Relaxed surfaces of NiNbF8 (P-1)

Miller indices refer to the conventional cell with roughly a = 4.9 Å, b = 4.9 Å, c = 11.0 Å, alpha = 90.0°, beta = 101.5°, gamma = 88.9°. A slab's termination, or an adsorbate's site, needn't be the most stable one. Unless it was free, the lattice is the bulk crystal's, which may come from another functional.

A (001) slab (16 F, 2 Nb and 2 Ni atoms, net moment 2 μB), relaxed in r2SCAN+rVV10:
20
Lattice="4.9052 0 0 -0.0133 4.9564 0 0 0 24.0817" pbc="T T F"
F 4.367 0.311 7.364
F 2.796 2.965 7.636
Nb 3.633 4.228 8.682
F 2.066 0.222 8.954
F 0.185 3.111 8.99
F 4.322 0.391 10.176
F 2.929 3.013 10.342
F 0.87 2.233 11.562
F 1.531 4.647 11.653
Ni 4.826 0.637 12.041
Ni 2.367 3.115 12.041
F 3.202 1.583 12.429
F 3.863 3.996 12.52
F 1.804 3.216 13.74
F 0.424 0.882 13.906
F 2.681 1.051 15.128
F 4.548 3.118 15.092
Nb 1.101 2.002 15.4
F 1.937 3.265 16.446
F 0.379 0.962 16.717

A (001) slab (32 F, 4 Nb and 4 Ni atoms, net moment 4 μB), relaxed in r2SCAN+rVV10 with the first 26 atoms held:
40
Lattice="4.9052 0 0 -0.0133 4.9564 0 0 0 34.6672" pbc="T T F"
F 0.87 2.233 11.565
F 1.532 4.647 11.651
Ni 4.826 0.637 12.041
Ni 2.367 3.115 12.041
F 3.202 1.582 12.431
F 3.863 3.996 12.516
F 1.808 3.218 13.741
F 0.425 0.882 13.905
F 2.669 1.062 15.138
F 4.544 3.128 15.058
Nb 1.086 2.009 15.399
F 1.921 3.275 16.451
F 0.318 0.971 16.692
F 4.342 3.417 17.975
F 2.739 1.113 18.216
Nb 3.574 2.378 19.269
F 1.992 3.325 19.529
F 0.116 1.259 19.609
F 4.235 3.506 20.762
F 2.852 1.169 20.926
F 0.797 0.391 22.151
F 1.459 2.805 22.236
Ni 2.294 1.273 22.626
Ni 4.74 3.751 22.626
F 3.115 4.697 23.016
F 3.791 2.155 23.102
F 4.367 0.311 7.364
F 2.796 2.965 7.636
Nb 3.633 4.228 8.682
F 2.066 0.222 8.954
F 0.185 3.111 8.99
F 4.322 0.391 10.176
F 2.929 3.013 10.342
F 1.731 1.374 24.325
F 0.338 3.996 24.491
F 4.476 1.277 25.677
F 2.595 4.166 25.713
Nb 1.028 0.16 25.986
F 1.865 1.423 27.032
F 0.293 4.077 27.303
